Relaxed structures from a DFT study of these cases:
- butanethiol adsorbed on Ru(0001), with a full layer of H in fcc hollows
- the reaction BuSH → SBu* + H* (by S-H scission; BuSH = butanethiol) on Ru(0001), with a full layer of H in fcc hollows
- the reaction BuSH → SH* + C4H9* (BuSH = butanethiol) on Ru(0001), with a full layer of H in fcc hollows

They can include metastable forms and reference structures, such as a clean host or a free molecule. Learned potentials proposed many of the starting structures, and made any amorphous part.

A slab (C4H26Ru64S), relaxed in r2SCAN+rVV10 with the first 32 atoms held:
95
Lattice="10.788 0 0 -5.394 9.3427 0 0 0 27.5" pbc="T T F"
Ru 0 1.557 6
Ru 2.697 1.557 6
Ru 5.394 1.557 6
Ru 8.091 1.557 6
Ru -1.348 3.893 6
Ru 1.348 3.893 6
Ru 4.045 3.893 6
Ru 6.743 3.893 6
Ru -2.697 6.228 6
Ru 0 6.228 6
Ru 2.697 6.228 6
Ru 5.394 6.228 6
Ru -4.045 8.564 6
Ru -1.348 8.564 6
Ru 1.348 8.564 6
Ru 4.045 8.564 6
Ru 1.348 0.779 8.126
Ru 4.045 0.779 8.126
Ru 6.743 0.779 8.126
Ru 9.44 0.779 8.126
Ru 0 3.114 8.126
Ru 2.697 3.114 8.126
Ru 5.394 3.114 8.126
Ru 8.091 3.114 8.126
Ru -1.348 5.45 8.126
Ru 1.348 5.45 8.126
Ru 4.045 5.45 8.126
Ru 6.743 5.45 8.126
Ru -2.697 7.786 8.126
Ru 0 7.786 8.126
Ru 2.697 7.786 8.126
Ru 5.394 7.786 8.126
Ru 0.001 1.557 10.245
Ru 2.689 1.556 10.246
Ru 5.39 1.561 10.23
Ru 8.089 1.56 10.23
Ru -1.352 3.894 10.23
Ru 1.345 3.895 10.235
Ru 4.044 3.894 10.228
Ru 6.739 3.895 10.237
Ru -2.701 6.23 10.231
Ru -0.003 6.23 10.233
Ru 2.694 6.23 10.234
Ru 5.392 6.231 10.23
Ru -4.049 8.57 10.245
Ru -1.352 8.566 10.234
Ru 1.346 8.567 10.234
Ru 4.042 8.566 10.236
Ru 4.047 0.777 12.34
Ru 6.742 0.781 12.339
Ru 9.433 0.778 12.344
Ru -0.005 3.122 12.342
Ru 2.695 3.12 12.34
Ru 5.392 3.116 12.341
Ru 8.09 3.115 12.342
Ru -1.352 5.451 12.341
Ru 1.346 5.453 12.342
Ru 4.045 5.451 12.341
Ru 6.741 5.454 12.342
Ru -2.696 7.783 12.342
Ru -0.002 7.786 12.341
Ru 2.694 7.787 12.343
Ru 5.389 7.784 12.342
Ru 1.347 0.779 12.384
H 8.087 0.003 13.379
H -1.34 2.33 13.382
H 4.033 2.331 13.363
H 6.74 2.342 13.372
H 1.345 2.412 13.356
H -0.005 4.675 13.38
H 2.7 4.68 13.377
H 5.392 4.675 13.376
H 8.086 4.672 13.377
H -4.046 7.021 13.382
H -1.349 7.005 13.379
H 1.345 7.009 13.379
H 4.041 7.001 13.377
H -2.636 9.303 13.361
H 0.008 9.341 13.37
H 5.316 9.301 13.366
H 4.1 0.695 15.327
H 2.639 2.77 15.284
H 5.1 2.966 15.506
H 6.604 0.943 15.593
S 1.3 0.817 15.686
H 0.257 1.666 15.665
C 2.598 2.03 16.09
C 3.932 1.311 16.219
C 5.093 2.288 16.369
C 6.435 1.576 16.469
H 7.26 2.289 16.526
H 2.331 2.539 17.017
H 3.903 0.622 17.069
H 4.934 2.918 17.251
H 6.479 0.936 17.353

A slab (C4H26Ru64S), relaxed in r2SCAN+rVV10 with the first 32 atoms held:
95
Lattice="10.788 0 0 -5.394 9.3427 0 0 0 27.5" pbc="T T F"
Ru 0 1.557 6
Ru 2.697 1.557 6
Ru 5.394 1.557 6
Ru 8.091 1.557 6
Ru -1.348 3.893 6
Ru 1.348 3.893 6
Ru 4.045 3.893 6
Ru 6.743 3.893 6
Ru -2.697 6.228 6
Ru 0 6.228 6
Ru 2.697 6.228 6
Ru 5.394 6.228 6
Ru -4.045 8.564 6
Ru -1.348 8.564 6
Ru 1.348 8.564 6
Ru 4.045 8.564 6
Ru 1.348 0.779 8.126
Ru 4.045 0.779 8.126
Ru 6.743 0.779 8.126
Ru 9.44 0.779 8.126
Ru 0 3.114 8.126
Ru 2.697 3.114 8.126
Ru 5.394 3.114 8.126
Ru 8.091 3.114 8.126
Ru -1.348 5.45 8.126
Ru 1.348 5.45 8.126
Ru 4.045 5.45 8.126
Ru 6.743 5.45 8.126
Ru -2.697 7.786 8.126
Ru 0 7.786 8.126
Ru 2.697 7.786 8.126
Ru 5.394 7.786 8.126
Ru 0.001 1.557 10.245
Ru 2.69 1.558 10.244
Ru 5.39 1.561 10.231
Ru 8.087 1.56 10.23
Ru -1.352 3.894 10.231
Ru 1.346 3.895 10.234
Ru 4.043 3.893 10.232
Ru 6.739 3.895 10.237
Ru -2.701 6.231 10.23
Ru -0.004 6.231 10.234
Ru 2.694 6.231 10.233
Ru 5.392 6.231 10.231
Ru -4.049 8.57 10.243
Ru -1.352 8.567 10.236
Ru 1.345 8.567 10.234
Ru 4.042 8.566 10.234
Ru 4.047 0.78 12.343
Ru 6.739 0.781 12.341
Ru 9.433 0.778 12.339
Ru -0.001 3.12 12.341
Ru 2.695 3.119 12.343
Ru 5.39 3.115 12.343
Ru 8.088 3.116 12.341
Ru -1.353 5.452 12.341
Ru 1.347 5.453 12.341
Ru 4.044 5.451 12.341
Ru 6.74 5.453 12.341
Ru -2.696 7.785 12.343
Ru -0.002 7.787 12.343
Ru 2.693 7.787 12.343
Ru 5.387 7.782 12.342
Ru 1.346 0.781 12.379
H 5.398 0.005 13.378
H 8.08 0.003 13.376
H -1.341 2.332 13.363
H 4.03 2.332 13.383
H 6.737 2.337 13.377
H 1.35 2.398 13.364
H -0.004 4.685 13.37
H 2.696 4.676 13.379
H 5.394 4.671 13.377
H 8.084 4.671 13.373
H -4.047 7.02 13.382
H -1.352 7.007 13.378
H 1.348 7.007 13.378
H 4.042 7.006 13.38
H -2.635 9.308 13.368
H 5.337 9.312 13.357
H 9.742 0.921 15.268
H 0.03 3.207 15.342
H 8.341 2.97 15.499
H -1.428 5.27 15.581
H -4.34 8.724 15.685
S 1.297 0.703 15.758
C -0.409 1.244 16.098
C -0.437 2.759 16.228
C -1.857 3.296 16.365
C -1.89 4.815 16.461
H -2.914 5.188 16.527
H 10.028 0.763 17.013
H 0.169 3.069 17.087
H 8.453 2.853 17.245
H -1.345 5.167 17.34

A slab (C4H26Ru64S), relaxed in r2SCAN+rVV10 with the first 32 atoms held:
95
Lattice="10.788 0 0 -5.394 9.3427 0 0 0 27.5" pbc="T T F"
Ru 0 1.557 6
Ru 2.697 1.557 6
Ru 5.394 1.557 6
Ru 8.091 1.557 6
Ru -1.348 3.893 6
Ru 1.348 3.893 6
Ru 4.045 3.893 6
Ru 6.743 3.893 6
Ru -2.697 6.228 6
Ru 0 6.228 6
Ru 2.697 6.228 6
Ru 5.394 6.228 6
Ru -4.045 8.564 6
Ru -1.348 8.564 6
Ru 1.348 8.564 6
Ru 4.045 8.564 6
Ru 1.348 0.779 8.126
Ru 4.045 0.779 8.126
Ru 6.743 0.779 8.126
Ru 9.44 0.779 8.126
Ru 0 3.114 8.126
Ru 2.697 3.114 8.126
Ru 5.394 3.114 8.126
Ru 8.091 3.114 8.126
Ru -1.348 5.45 8.126
Ru 1.348 5.45 8.126
Ru 4.045 5.45 8.126
Ru 6.743 5.45 8.126
Ru -2.697 7.786 8.126
Ru 0 7.786 8.126
Ru 2.697 7.786 8.126
Ru 5.394 7.786 8.126
Ru -0.003 1.559 10.236
Ru 2.693 1.559 10.236
Ru 5.391 1.559 10.235
Ru 8.088 1.559 10.235
Ru -1.352 3.894 10.235
Ru 1.345 3.895 10.236
Ru 4.042 3.894 10.234
Ru 6.739 3.895 10.235
Ru -2.7 6.23 10.235
Ru -0.003 6.23 10.235
Ru 2.694 6.231 10.235
Ru 5.39 6.229 10.232
Ru -4.049 8.566 10.237
Ru -1.351 8.567 10.233
Ru 1.346 8.566 10.235
Ru 4.042 8.567 10.236
Ru 1.345 0.78 12.346
Ru 4.045 0.781 12.344
Ru 6.741 0.78 12.344
Ru 9.435 0.781 12.344
Ru -0.004 3.116 12.343
Ru 2.694 3.116 12.345
Ru 5.392 3.115 12.343
Ru 8.09 3.114 12.345
Ru -1.35 5.45 12.342
Ru 1.346 5.452 12.344
Ru 4.043 5.45 12.343
Ru 6.74 5.45 12.342
Ru -2.698 7.786 12.342
Ru -0.002 7.788 12.343
Ru 2.695 7.787 12.344
Ru 5.39 7.789 12.343
H 5.389 0.001 13.38
H 8.088 -0.001 13.381
H -1.351 2.341 13.381
H 4.041 2.334 13.38
H 6.742 2.339 13.38
H 1.346 2.352 13.374
H -0.001 4.671 13.377
H 2.698 4.672 13.379
H 5.385 4.672 13.376
H 8.089 4.667 13.371
H -4.042 7.014 13.362
H -1.348 7.01 13.373
H 1.344 7.012 13.379
H 4.041 7.004 13.377
H -2.69 9.341 13.37
H 5.384 9.339 13.37
H 5.597 7.865 15.285
H 1.791 0.766 15.385
H 6.782 5.64 15.385
H -1.485 5.555 15.541
H -2.698 7.776 15.506
C -4.686 8.155 16.214
S 0.806 0.626 16.291
H -2.235 4.148 16.295
C 7.309 5.935 16.301
C -3.345 7.454 16.334
C -2.13 5.233 16.364
H 5.439 7.879 17.038
H 6.676 5.605 17.132
H -1.61 5.463 17.297
H -2.845 7.771 17.255

A slab (C4H26Ru64S), relaxed in r2SCAN+rVV10 with the first 32 atoms held:
95
Lattice="10.788 0 0 -5.394 9.3427 0 0 0 27.5" pbc="T T F"
Ru 0 1.557 6
Ru 2.697 1.557 6
Ru 5.394 1.557 6
Ru 8.091 1.557 6
Ru -1.348 3.893 6
Ru 1.348 3.893 6
Ru 4.045 3.893 6
Ru 6.743 3.893 6
Ru -2.697 6.228 6
Ru 0 6.228 6
Ru 2.697 6.228 6
Ru 5.394 6.228 6
Ru -4.045 8.564 6
Ru -1.348 8.564 6
Ru 1.348 8.564 6
Ru 4.045 8.564 6
Ru 1.348 0.779 8.126
Ru 4.045 0.779 8.126
Ru 6.743 0.779 8.126
Ru 9.44 0.779 8.126
Ru 0 3.114 8.126
Ru 2.697 3.114 8.126
Ru 5.394 3.114 8.126
Ru 8.091 3.114 8.126
Ru -1.348 5.45 8.126
Ru 1.348 5.45 8.126
Ru 4.045 5.45 8.126
Ru 6.743 5.45 8.126
Ru -2.697 7.786 8.126
Ru 0 7.786 8.126
Ru 2.697 7.786 8.126
Ru 5.394 7.786 8.126
Ru 0 1.557 10.244
Ru 2.69 1.557 10.244
Ru 5.39 1.56 10.231
Ru 8.088 1.56 10.232
Ru -1.352 3.894 10.231
Ru 1.345 3.894 10.236
Ru 4.043 3.893 10.23
Ru 6.739 3.895 10.237
Ru -2.701 6.23 10.229
Ru -0.004 6.23 10.234
Ru 2.694 6.23 10.234
Ru 5.392 6.231 10.231
Ru -4.049 8.57 10.245
Ru -1.352 8.567 10.235
Ru 1.345 8.567 10.233
Ru 4.042 8.566 10.234
Ru 4.05 0.78 12.342
Ru 6.741 0.781 12.34
Ru 9.433 0.779 12.341
Ru -0.003 3.119 12.343
Ru 2.694 3.12 12.342
Ru 5.391 3.114 12.343
Ru 8.091 3.114 12.343
Ru -1.352 5.45 12.34
Ru 1.346 5.453 12.343
Ru 4.044 5.45 12.341
Ru 6.741 5.451 12.34
Ru -2.696 7.784 12.34
Ru -0.002 7.787 12.343
Ru 2.692 7.787 12.342
Ru 5.386 7.786 12.34
Ru 1.346 0.78 12.381
H 5.393 0.004 13.38
H 8.085 0.002 13.378
H -1.339 2.329 13.382
H 4.032 2.332 13.382
H 6.741 2.338 13.377
H 1.346 2.414 13.368
H -0.009 4.678 13.377
H 2.696 4.673 13.377
H 5.398 4.671 13.372
H 8.09 4.671 13.376
H -4.048 7.018 13.363
H -1.349 7 13.377
H 1.346 7.009 13.378
H 4.034 7.002 13.371
H -2.639 9.309 13.355
H 5.334 9.315 13.361
H 5.314 7.765 15.323
H -2.957 7.982 15.275
H 6.766 5.745 15.534
H 4.267 5.468 15.568
S 1.443 0.78 15.728
H 2.707 1.231 15.656
C -3.565 8.38 16.095
C 5.925 7.599 16.22
C 6.171 6.104 16.384
C 4.871 5.315 16.466
H 5.061 4.244 16.559
H -2.982 8.331 17.016
H 5.341 7.98 17.065
H 4.273 5.629 17.325
H 6.776 5.926 17.279

A slab (C4H26Ru64S), relaxed in r2SCAN+rVV10 with the first 32 atoms held:
95
Lattice="10.788 0 0 -5.394 9.3427 0 0 0 27.5" pbc="T T F"
Ru 0 1.557 6
Ru 2.697 1.557 6
Ru 5.394 1.557 6
Ru 8.091 1.557 6
Ru -1.348 3.893 6
Ru 1.348 3.893 6
Ru 4.045 3.893 6
Ru 6.743 3.893 6
Ru -2.697 6.228 6
Ru 0 6.228 6
Ru 2.697 6.228 6
Ru 5.394 6.228 6
Ru -4.045 8.564 6
Ru -1.348 8.564 6
Ru 1.348 8.564 6
Ru 4.045 8.564 6
Ru 1.348 0.779 8.126
Ru 4.045 0.779 8.126
Ru 6.743 0.779 8.126
Ru 9.44 0.779 8.126
Ru 0 3.114 8.126
Ru 2.697 3.114 8.126
Ru 5.394 3.114 8.126
Ru 8.091 3.114 8.126
Ru -1.348 5.45 8.126
Ru 1.348 5.45 8.126
Ru 4.045 5.45 8.126
Ru 6.743 5.45 8.126
Ru -2.697 7.786 8.126
Ru 0 7.786 8.126
Ru 2.697 7.786 8.126
Ru 5.394 7.786 8.126
Ru -0.004 1.559 10.235
Ru 2.694 1.559 10.232
Ru 5.39 1.559 10.233
Ru 8.088 1.559 10.235
Ru -1.352 3.895 10.234
Ru 1.345 3.894 10.235
Ru 4.042 3.897 10.238
Ru 6.739 3.895 10.235
Ru -2.701 6.232 10.232
Ru -0.003 6.232 10.232
Ru 2.695 6.23 10.239
Ru 5.39 6.23 10.237
Ru -4.049 8.565 10.233
Ru -1.352 8.566 10.237
Ru 1.345 8.566 10.234
Ru 4.042 8.566 10.236
Ru 1.347 0.779 12.34
Ru 4.043 0.78 12.344
Ru 6.74 0.78 12.342
Ru 9.436 0.781 12.344
Ru -0.005 3.115 12.342
Ru 2.695 3.113 12.342
Ru 5.393 3.115 12.344
Ru 8.09 3.115 12.343
Ru -1.352 5.453 12.341
Ru 1.345 5.453 12.341
Ru 6.742 5.453 12.344
Ru -2.701 7.787 12.343
Ru -0.002 7.787 12.343
Ru 2.695 7.788 12.347
Ru 5.39 7.787 12.345
Ru 4.043 5.455 12.353
H 2.696 0.002 13.379
H 5.39 0 13.377
H 8.089 0.002 13.38
H 10.783 0 13.373
H 1.344 2.335 13.367
H 4.047 2.343 13.38
H 6.738 2.338 13.379
H 9.434 2.334 13.379
H -2.696 4.674 13.378
H -0.009 4.679 13.369
H 2.674 4.656 13.356
H 5.427 4.658 13.365
H -1.351 7.01 13.377
H 1.353 7.007 13.38
H 4.042 7.04 13.379
H 6.735 7.004 13.382
H 1.65 5.184 15.287
H 4.352 4.258 15.422
H 2.477 2.821 15.491
H 0.023 3.293 15.454
H 0.84 0.911 15.605
S 3.914 5.337 16.093
C 2.168 4.824 16.183
C 1.984 3.324 16.334
H 10.074 1.121 16.411
C 0.339 1.406 16.442
C 0.515 2.916 16.359
H 1.754 5.361 17.04
H 2.491 2.978 17.24
H 0.012 3.4 17.203
H 0.77 1.009 17.365

A slab (C4H26Ru64S), relaxed in r2SCAN+rVV10 with the first 32 atoms held:
95
Lattice="10.788 0 0 -5.394 9.3427 0 0 0 27.5" pbc="T T F"
Ru 0 1.557 6
Ru 2.697 1.557 6
Ru 5.394 1.557 6
Ru 8.091 1.557 6
Ru -1.348 3.893 6
Ru 1.348 3.893 6
Ru 4.045 3.893 6
Ru 6.743 3.893 6
Ru -2.697 6.228 6
Ru 0 6.228 6
Ru 2.697 6.228 6
Ru 5.394 6.228 6
Ru -4.045 8.564 6
Ru -1.348 8.564 6
Ru 1.348 8.564 6
Ru 4.045 8.564 6
Ru 1.348 0.779 8.126
Ru 4.045 0.779 8.126
Ru 6.743 0.779 8.126
Ru 9.44 0.779 8.126
Ru 0 3.114 8.126
Ru 2.697 3.114 8.126
Ru 5.394 3.114 8.126
Ru 8.091 3.114 8.126
Ru -1.348 5.45 8.126
Ru 1.348 5.45 8.126
Ru 4.045 5.45 8.126
Ru 6.743 5.45 8.126
Ru -2.697 7.786 8.126
Ru 0 7.786 8.126
Ru 2.697 7.786 8.126
Ru 5.394 7.786 8.126
Ru -0.003 1.558 10.238
Ru 2.692 1.558 10.238
Ru 5.391 1.56 10.233
Ru 8.088 1.56 10.234
Ru -1.352 3.894 10.234
Ru 1.345 3.896 10.234
Ru 4.043 3.894 10.233
Ru 6.739 3.895 10.236
Ru -2.7 6.231 10.233
Ru -0.004 6.231 10.235
Ru 2.694 6.231 10.235
Ru 5.391 6.231 10.233
Ru -4.049 8.566 10.237
Ru -1.352 8.567 10.236
Ru 1.345 8.567 10.235
Ru 4.042 8.567 10.236
Ru 1.346 0.777 12.348
Ru 4.043 0.777 12.344
Ru 6.74 0.78 12.344
Ru 9.438 0.779 12.346
Ru -0.003 3.117 12.343
Ru 2.695 3.118 12.341
Ru 5.393 3.116 12.342
Ru 8.089 3.116 12.344
Ru -1.351 5.452 12.343
Ru 1.346 5.452 12.343
Ru 4.044 5.452 12.341
Ru 6.741 5.453 12.344
Ru -2.698 7.785 12.343
Ru -0.002 7.787 12.344
Ru 2.695 7.787 12.343
Ru 5.391 7.786 12.344
H 5.394 0.002 13.379
H 8.088 0.003 13.379
H -1.344 2.335 13.382
H 4.036 2.339 13.363
H 6.743 2.335 13.378
H 1.348 2.357 13.364
H -0.002 4.672 13.379
H 2.694 4.678 13.372
H 5.397 4.675 13.37
H 8.086 4.674 13.38
H -1.35 7.007 13.379
H 1.347 7.008 13.379
H 4.043 7.01 13.376
H 6.739 7.01 13.381
H -2.686 9.333 13.371
H 5.37 9.331 13.376
H 3.661 1.028 15.289
H 0.916 1.603 15.427
H 5.145 3.052 15.416
H 2.652 3.312 15.5
H 4.117 5.358 15.554
S 1.468 0.671 16.223
C 3.156 1.353 16.206
C 3.209 2.865 16.335
C 4.637 3.4 16.324
H 5.703 5.297 16.322
C 4.681 4.921 16.384
H 3.661 0.868 17.045
H 5.195 2.975 17.165
H 2.693 3.176 17.249
H 4.239 5.292 17.311

A slab (H16Ru64), relaxed in r2SCAN+rVV10 with the first 32 atoms held:
80
Lattice="10.788 0 0 -5.394 9.3427 0 0 0 27.5" pbc="T T F"
Ru 0 1.557 6
Ru 2.697 1.557 6
Ru 5.394 1.557 6
Ru 8.091 1.557 6
Ru -1.348 3.893 6
Ru 1.348 3.893 6
Ru 4.045 3.893 6
Ru 6.743 3.893 6
Ru -2.697 6.228 6
Ru 0 6.228 6
Ru 2.697 6.228 6
Ru 5.394 6.228 6
Ru -4.045 8.564 6
Ru -1.348 8.564 6
Ru 1.348 8.564 6
Ru 4.045 8.564 6
Ru 1.348 0.779 8.126
Ru 4.045 0.779 8.126
Ru 6.743 0.779 8.126
Ru 9.44 0.779 8.126
Ru 0 3.114 8.126
Ru 2.697 3.114 8.126
Ru 5.394 3.114 8.126
Ru 8.091 3.114 8.126
Ru -1.348 5.45 8.126
Ru 1.348 5.45 8.126
Ru 4.045 5.45 8.126
Ru 6.743 5.45 8.126
Ru -2.697 7.786 8.126
Ru 0 7.786 8.126
Ru 2.697 7.786 8.126
Ru 5.394 7.786 8.126
Ru -0.003 1.559 10.236
Ru 2.693 1.559 10.236
Ru 5.391 1.559 10.235
Ru 8.088 1.559 10.235
Ru -1.352 3.895 10.235
Ru 1.345 3.895 10.235
Ru 4.042 3.895 10.235
Ru 6.739 3.895 10.235
Ru -2.7 6.23 10.235
Ru -0.003 6.231 10.235
Ru 2.694 6.231 10.235
Ru 5.391 6.23 10.235
Ru -4.049 8.567 10.236
Ru -1.352 8.566 10.235
Ru 1.345 8.566 10.235
Ru 4.042 8.566 10.235
Ru 1.346 0.78 12.343
Ru 4.043 0.78 12.343
Ru 6.74 0.78 12.343
Ru 9.438 0.78 12.343
Ru -0.002 3.116 12.343
Ru 2.695 3.116 12.343
Ru 5.392 3.116 12.343
Ru 8.089 3.116 12.343
Ru -1.351 5.451 12.343
Ru 1.346 5.451 12.343
Ru 4.044 5.451 12.343
Ru 6.74 5.451 12.343
Ru -2.699 7.787 12.343
Ru -0.002 7.787 12.343
Ru 2.695 7.787 12.343
Ru 5.392 7.787 12.343
H 2.695 0.001 13.378
H 5.393 0.002 13.378
H 8.087 0.001 13.378
H 10.785 0.001 13.378
H 1.346 2.338 13.378
H 4.043 2.338 13.378
H 6.74 2.336 13.377
H 9.437 2.337 13.378
H -2.699 4.674 13.377
H -0.002 4.674 13.378
H 2.694 4.674 13.378
H 5.391 4.674 13.377
H -1.35 7.008 13.378
H 1.346 7.008 13.378
H 4.043 7.008 13.378
H 6.74 7.008 13.377

A slab (C4H26Ru64S), relaxed in r2SCAN+rVV10 with the first 32 atoms held:
95
Lattice="10.788 0 0 -5.394 9.3427 0 0 0 27.5" pbc="T T F"
Ru 0 1.557 6
Ru 2.697 1.557 6
Ru 5.394 1.557 6
Ru 8.091 1.557 6
Ru -1.348 3.893 6
Ru 1.348 3.893 6
Ru 4.045 3.893 6
Ru 6.743 3.893 6
Ru -2.697 6.228 6
Ru 0 6.228 6
Ru 2.697 6.228 6
Ru 5.394 6.228 6
Ru -4.045 8.564 6
Ru -1.348 8.564 6
Ru 1.348 8.564 6
Ru 4.045 8.564 6
Ru 1.348 0.779 8.126
Ru 4.045 0.779 8.126
Ru 6.743 0.779 8.126
Ru 9.44 0.779 8.126
Ru 0 3.114 8.126
Ru 2.697 3.114 8.126
Ru 5.394 3.114 8.126
Ru 8.091 3.114 8.126
Ru -1.348 5.45 8.126
Ru 1.348 5.45 8.126
Ru 4.045 5.45 8.126
Ru 6.743 5.45 8.126
Ru -2.697 7.786 8.126
Ru 0 7.786 8.126
Ru 2.697 7.786 8.126
Ru 5.394 7.786 8.126
Ru -0.007 1.553 10.247
Ru 2.698 1.567 10.231
Ru 5.386 1.562 10.207
Ru 8.099 1.56 10.236
Ru -1.353 3.896 10.233
Ru 1.342 3.89 10.232
Ru 4.046 3.894 10.224
Ru 6.739 3.89 10.223
Ru -2.709 6.235 10.229
Ru -0.005 6.22 10.233
Ru 2.702 6.22 10.234
Ru 5.392 6.25 10.232
Ru -1.357 8.566 10.228
Ru 1.347 8.564 10.238
Ru 4.057 8.558 10.232
Ru -4.071 8.561 10.267
Ru 1.374 0.798 12.329
Ru 4.066 0.764 12.327
Ru 6.721 0.795 12.325
Ru 5.409 3.099 12.323
Ru 8.076 3.112 12.339
Ru 4.03 5.442 12.33
Ru 6.756 5.43 12.322
Ru -1.356 5.458 12.333
Ru 1.347 5.486 12.332
Ru -2.664 7.772 12.337
Ru -0.003 7.782 12.33
Ru 2.659 7.765 12.322
Ru 9.402 0.793 12.354
Ru 0.02 3.101 12.404
Ru 2.685 3.106 12.387
Ru 5.379 7.747 12.818
H 0.105 0.08 13.334
H 4.084 2.333 13.344
H 5.363 4.631 13.35
H -0.031 4.719 13.346
H 5.403 0.012 13.378
H 7.942 0.093 13.378
H 6.732 2.339 13.388
H 9.408 2.35 13.369
H -2.687 4.655 13.377
H 2.73 4.759 13.37
H -3.919 6.93 13.376
H -1.346 7 13.388
H 1.3 6.974 13.397
H 3.971 8.475 13.391
H -2.631 9.293 13.357
H 4.375 6.598 13.602
S 1.366 2.631 14.278
H 1.394 1.251 14.441
H 2.867 7.523 15.035
C 5.623 7.847 15.016
H -4.183 8.307 15.139
H 9.775 0.246 15.371
H 5.7 6.812 15.357
C 4.571 8.6 15.811
C 3.249 7.869 16.003
H 7.363 0.27 16.051
H 3.425 6.958 16.588
C 2.189 8.735 16.667
H 1.256 8.187 16.808
H 4.993 8.804 16.807
H 2.522 9.091 17.645
